Relaxed structures: Fm-3m Au(111) on Pbam Ru5Si3(010)

8 cells of Au(111) on 3 of Ru5Si3(010), with [1-21] along [100]; the film is strained by +3.9% and +3.6% in the plane and −4.8% along its normal. The learned potential PET-MAD placed the film on the substrate, for up to three pairs of terminations. DFT then relaxed up to 6 Å on each side of the interface, with the rest of the substrate held and the rest of the film rigid, and the same atoms of each slab alone.

The interface (Au40Ru45Si27), relaxed in r2SCAN+rVV10:
112
Lattice="0 5.2316 0 -12.0485 0 0 0 0 38.4" pbc="T T F"
Ru -10.039 4.869 7.082
Ru -6.023 4.869 7.082
Ru -2.007 4.869 7.082
Si -10.042 2.356 7.168
Si -6.026 2.356 7.168
Si -2.009 2.356 7.168
Ru -12.045 0.761 7.852
Ru -8.029 0.761 7.852
Ru -4.013 0.761 7.852
Ru -8.034 3.302 8.265
Ru -4.018 3.302 8.265
Ru -0.002 3.302 8.265
Si -10.039 4.409 9.349
Si -6.023 4.409 9.349
Si -2.007 4.409 9.349
Ru -10.04 1.724 9.522
Ru -6.024 1.724 9.522
Ru -2.008 1.724 9.522
Si -8.032 2.628 10.547
Si -4.016 2.628 10.547
Si 0.001 2.628 10.547
Ru -8.032 5.2 10.466
Ru -4.016 5.2 10.466
Ru 0 5.2 10.466
Ru -10.04 3.492 11.642
Ru -6.024 3.492 11.642
Ru -2.007 3.492 11.642
Si -10.04 0.68 11.868
Si -6.024 0.68 11.868
Si -2.008 0.68 11.868
Ru -8.032 1.791 12.753
Ru -4.016 1.791 12.753
Ru 0 1.791 12.753
Ru -8.032 4.407 13.202
Ru -4.016 4.407 13.202
Ru 0 4.407 13.202
Si -10.04 3.296 14.087
Si -6.024 3.296 14.087
Si -2.008 3.296 14.087
Ru -10.04 0.866 14.352
Ru -6.024 0.866 14.352
Ru -2.008 0.866 14.352
Si -8.033 0.005 15.399
Si -4.016 0.017 15.404
Si 0 0.005 15.399
Ru -8.033 2.624 15.401
Ru -4.016 2.618 15.394
Ru 0 2.624 15.402
Ru -10.041 4.39 16.5
Ru -6.017 4.368 16.477
Ru -2.016 4.369 16.477
Si -10.04 1.955 16.791
Si -6.008 1.994 16.88
Si -2.024 1.995 16.882
Ru -7.973 0.792 17.625
Ru -4.016 0.812 17.641
Ru -0.06 0.791 17.625
Ru -8.032 3.378 18.084
Ru -4.016 3.404 18.069
Ru -0.001 3.378 18.084
Si -10.041 4.442 18.933
Si -6.018 4.692 18.862
Si -2.014 4.693 18.862
Ru -10.04 1.595 19.245
Ru -6.035 1.827 19.432
Ru -1.999 1.828 19.433
Ru -12.046 5.128 20.177
Ru -8.035 5.128 20.176
Ru -4.016 5.178 20.161
Si -11.941 2.481 20.285
Si -8.14 2.481 20.285
Si -4.017 2.66 20.335
Au -2.265 3.853 21.849
Au -5.758 3.852 21.859
Au -10.039 0.978 22.021
Au -6.87 1.222 22.246
Au -1.157 1.223 22.249
Au -4.013 1.3 22.448
Au -11.468 3.654 22.385
Au -8.607 3.655 22.386
Au -4.014 4.559 24.395
Au -11.509 1.912 24.513
Au -8.567 1.911 24.513
Au -10.038 4.634 24.546
Au -6.942 4.654 24.47
Au -1.087 4.652 24.469
Au -5.559 2.103 24.567
Au -2.469 2.103 24.568
Au -11.544 0.276 26.761
Au -8.532 0.276 26.761
Au -5.52 0.276 26.761
Au -2.508 0.276 26.761
Au -10.038 2.892 26.761
Au -7.026 2.892 26.761
Au -4.014 2.892 26.761
Au -1.002 2.892 26.761
Au -10.039 1.151 29.015
Au -7.026 1.151 29.015
Au -4.014 1.151 29.015
Au -1.002 1.151 29.015
Au -11.545 3.767 29.015
Au -8.532 3.767 29.015
Au -5.52 3.767 29.015
Au -2.508 3.767 29.015
Au -11.544 2.024 31.31
Au -8.532 2.024 31.31
Au -5.519 2.024 31.31
Au -2.507 2.024 31.31
Au -10.038 4.64 31.31
Au -7.026 4.64 31.31
Au -4.013 4.64 31.31
Au -1.001 4.64 31.31

The strained slab of Fm-3m Au(111) alone (Au40), relaxed in r2SCAN+rVV10:
40
Lattice="0 5.2316 0 -12.0485 0 0 0 0 22.4" pbc="T T F"
Au -10.038 1.08 6.688
Au -7.026 1.08 6.688
Au -4.014 1.08 6.688
Au -1.002 1.08 6.688
Au -11.544 3.696 6.688
Au -8.532 3.696 6.688
Au -5.52 3.696 6.688
Au -2.508 3.696 6.688
Au -11.544 1.958 8.952
Au -8.532 1.958 8.952
Au -5.52 1.958 8.952
Au -2.508 1.958 8.952
Au -10.038 4.574 8.952
Au -7.026 4.574 8.952
Au -4.014 4.574 8.952
Au -1.002 4.574 8.952
Au -11.544 0.233 11.198
Au -8.532 0.233 11.198
Au -5.52 0.233 11.198
Au -2.508 0.233 11.198
Au -10.038 2.849 11.198
Au -7.026 2.849 11.198
Au -4.014 2.849 11.198
Au -1.002 2.849 11.198
Au -10.038 1.108 13.452
Au -7.026 1.108 13.452
Au -4.014 1.108 13.452
Au -1.002 1.108 13.452
Au -11.544 3.724 13.452
Au -8.532 3.724 13.452
Au -5.52 3.724 13.452
Au -2.508 3.724 13.452
Au -11.544 1.981 15.748
Au -8.531 1.981 15.748
Au -5.519 1.981 15.748
Au -2.507 1.981 15.748
Au -10.037 4.596 15.748
Au -7.025 4.596 15.748
Au -4.013 4.596 15.748
Au -1.001 4.596 15.748

The interface (Au40Ru45Si27), relaxed in r2SCAN+rVV10:
112
Lattice="0 5.2316 0 -12.0485 0 0 0 0 38.4" pbc="T T F"
Si -8.032 5.194 7.03
Si -4.016 5.194 7.03
Si 0.001 5.194 7.03
Ru -12.047 2.482 7.115
Ru -8.03 2.482 7.115
Ru -4.014 2.482 7.115
Ru -10.039 4.418 7.956
Ru -6.022 4.418 7.956
Ru -2.006 4.418 7.956
Si -10.038 2.003 8.371
Si -6.022 2.003 8.371
Si -2.006 2.003 8.371
Ru -8.032 0.781 9.252
Ru -4.016 0.781 9.252
Ru 0 0.781 9.252
Ru -8.034 3.409 9.657
Ru -4.017 3.409 9.657
Ru -0.001 3.409 9.657
Si -10.04 4.576 10.443
Si -6.023 4.576 10.443
Si -2.007 4.576 10.443
Ru -10.04 1.747 10.804
Ru -6.024 1.747 10.804
Ru -2.008 1.747 10.804
Si -8.032 2.618 11.876
Si -4.016 2.618 11.876
Si 0 2.618 11.876
Ru -8.034 5.219 11.864
Ru -4.017 5.219 11.864
Ru -0.001 5.219 11.864
Ru -10.04 3.482 12.924
Ru -6.024 3.482 12.924
Ru -2.008 3.482 12.924
Si -10.04 0.68 13.189
Si -6.024 0.68 13.189
Si -2.008 0.68 13.189
Ru -8.032 1.791 14.074
Ru -4.016 1.791 14.074
Ru 0 1.791 14.074
Ru -8.032 4.407 14.523
Ru -4.016 4.407 14.523
Ru 0 4.407 14.523
Si -6.02 3.242 15.34
Si -2.014 3.246 15.345
Si -10.04 3.251 15.334
Ru -10.043 0.848 15.659
Ru -6.005 0.822 15.683
Ru -2.024 0.82 15.682
Si -7.996 0.002 16.724
Si -0.04 5.224 16.735
Ru -8.015 2.627 16.76
Ru -4.019 2.619 16.803
Ru -0.015 2.625 16.761
Si -4.011 5.23 16.795
Ru -10.037 4.32 17.709
Ru -6.003 4.296 17.847
Si -10.045 1.835 17.921
Si -6.016 1.802 17.926
Si -2.015 1.794 17.915
Ru -2.03 4.288 17.862
Ru -12.029 0.773 18.945
Ru -8.055 0.782 18.93
Ru -4.015 0.816 19.08
Ru -11.953 3.464 19.386
Ru -8.108 3.463 19.379
Ru -4.032 3.466 19.6
Si -10.029 4.919 20.055
Si -6.093 4.952 20.135
Si -1.962 4.959 20.142
Ru -10.032 2.182 20.326
Ru -6.14 2.226 20.281
Ru -1.898 2.257 20.253
Au -3.993 1.273 22.007
Au -8.32 3.25 22.202
Au -11.72 3.272 22.209
Au -7.09 0.729 22.323
Au -0.894 0.747 22.274
Au -5.368 3.791 22.323
Au -2.62 3.792 22.334
Au -10.018 0.46 22.375
Au -5.452 1.744 24.487
Au -2.515 1.739 24.485
Au -10.023 4.091 24.544
Au -11.533 1.602 24.553
Au -8.525 1.597 24.561
Au -7.034 4.241 24.58
Au -0.964 4.266 24.576
Au -3.999 4.442 24.628
Au -10.021 2.528 26.806
Au -7.009 2.528 26.806
Au -3.997 2.528 26.806
Au -0.985 2.528 26.806
Au -11.527 5.144 26.806
Au -8.515 5.144 26.806
Au -5.503 5.144 26.806
Au -2.491 5.144 26.806
Au -10.021 0.788 29.061
Au -7.009 0.788 29.061
Au -3.997 0.788 29.061
Au -0.985 0.788 29.061
Au -11.527 3.403 29.061
Au -8.515 3.403 29.061
Au -5.503 3.403 29.061
Au -2.491 3.403 29.061
Au -11.527 1.66 31.356
Au -8.515 1.66 31.356
Au -5.503 1.66 31.356
Au -2.49 1.66 31.356
Au -10.021 4.276 31.356
Au -7.009 4.276 31.356
Au -3.996 4.276 31.356
Au -0.984 4.276 31.356

The interface (Au40Ru45Si27), relaxed in r2SCAN+rVV10:
112
Lattice="0 5.2316 0 -12.0485 0 0 0 0 38.4" pbc="T T F"
Ru -8.035 0.756 7.049
Ru -4.019 0.756 7.049
Ru -0.003 0.756 7.049
Ru -8.035 3.445 7.247
Ru -4.019 3.445 7.247
Ru -0.002 3.445 7.247
Si -10.042 4.412 8.11
Si -6.026 4.412 8.11
Si -2.01 4.412 8.11
Ru -10.041 1.643 8.186
Ru -6.025 1.643 8.186
Ru -2.009 1.643 8.186
Si -8.033 2.653 9.444
Si -4.017 2.653 9.444
Si -0.001 2.653 9.444
Ru -8.032 0.028 9.492
Ru -4.016 0.028 9.492
Ru 0 0.028 9.492
Ru -10.04 3.442 10.449
Ru -6.024 3.442 10.449
Ru -2.008 3.442 10.449
Si -10.041 0.65 10.811
Si -6.024 0.65 10.811
Si -2.008 0.65 10.811
Ru -8.033 1.802 11.651
Ru -4.017 1.802 11.651
Ru -0.001 1.802 11.651
Ru -8.032 4.407 12.11
Ru -4.016 4.407 12.11
Ru 0 4.407 12.11
Si -10.04 3.296 12.995
Si -6.024 3.296 12.995
Si -2.008 3.296 12.995
Ru -10.04 0.866 13.26
Ru -6.024 0.866 13.26
Ru -2.008 0.866 13.26
Si -8.032 0 14.329
Si -4.016 0 14.329
Si 0 0 14.329
Ru -8.032 2.616 14.329
Ru -4.016 2.616 14.329
Ru 0 2.616 14.329
Ru -10.038 4.363 15.391
Ru -6.024 4.364 15.369
Ru -2.01 4.363 15.391
Si -10.039 1.915 15.598
Si -6.024 1.936 15.633
Si -2.009 1.915 15.598
Ru -8.022 0.828 16.549
Ru -4.027 0.828 16.549
Ru 0 0.831 16.554
Ru -8.024 3.442 16.994
Ru -4.024 3.442 16.994
Ru 0 3.451 17.015
Si -10.048 4.556 17.841
Si -6.024 4.564 17.794
Si -2 4.557 17.84
Ru -6.024 1.747 18.139
Ru -10.045 1.774 18.081
Ru -2.003 1.774 18.08
Ru -8.041 0.022 19.204
Ru -4.006 0.022 19.203
Ru 0 0.082 19.241
Si -8.041 2.585 19.231
Si -4.007 2.584 19.23
Si 0 2.623 19.281
Ru -10.022 3.538 20.22
Ru -6.022 3.549 20.188
Ru -2.027 3.537 20.22
Si -2.058 0.948 20.316
Si -9.991 0.951 20.317
Si -6.023 0.789 20.361
Au -12.043 2.549 22.038
Au -7.721 4.727 22.048
Au -4.31 4.719 22.044
Au -8.972 2.182 22.347
Au -6.013 2.071 22.414
Au -3.057 2.176 22.352
Au -10.643 5.059 22.411
Au -1.381 5.06 22.405
Au -6.013 0.387 24.539
Au -7.522 3.143 24.544
Au -4.507 3.142 24.545
Au -10.563 3.173 24.538
Au -1.466 3.174 24.538
Au -8.939 0.49 24.581
Au -3.088 0.486 24.581
Au -12.039 0.671 24.633
Au -10.532 1.411 26.813
Au -7.52 1.411 26.813
Au -4.508 1.411 26.813
Au -1.496 1.411 26.813
Au -12.038 4.027 26.813
Au -9.026 4.027 26.813
Au -6.014 4.027 26.813
Au -3.002 4.027 26.813
Au -12.039 2.286 29.068
Au -9.027 2.286 29.068
Au -6.014 2.286 29.068
Au -3.002 2.286 29.068
Au -10.533 4.902 29.068
Au -7.521 4.902 29.068
Au -4.508 4.902 29.068
Au -1.496 4.902 29.068
Au -12.038 0.543 31.363
Au -9.026 0.543 31.363
Au -6.014 0.543 31.363
Au -3.001 0.543 31.363
Au -10.532 3.159 31.363
Au -7.52 3.159 31.363
Au -4.508 3.159 31.363
Au -1.495 3.159 31.363
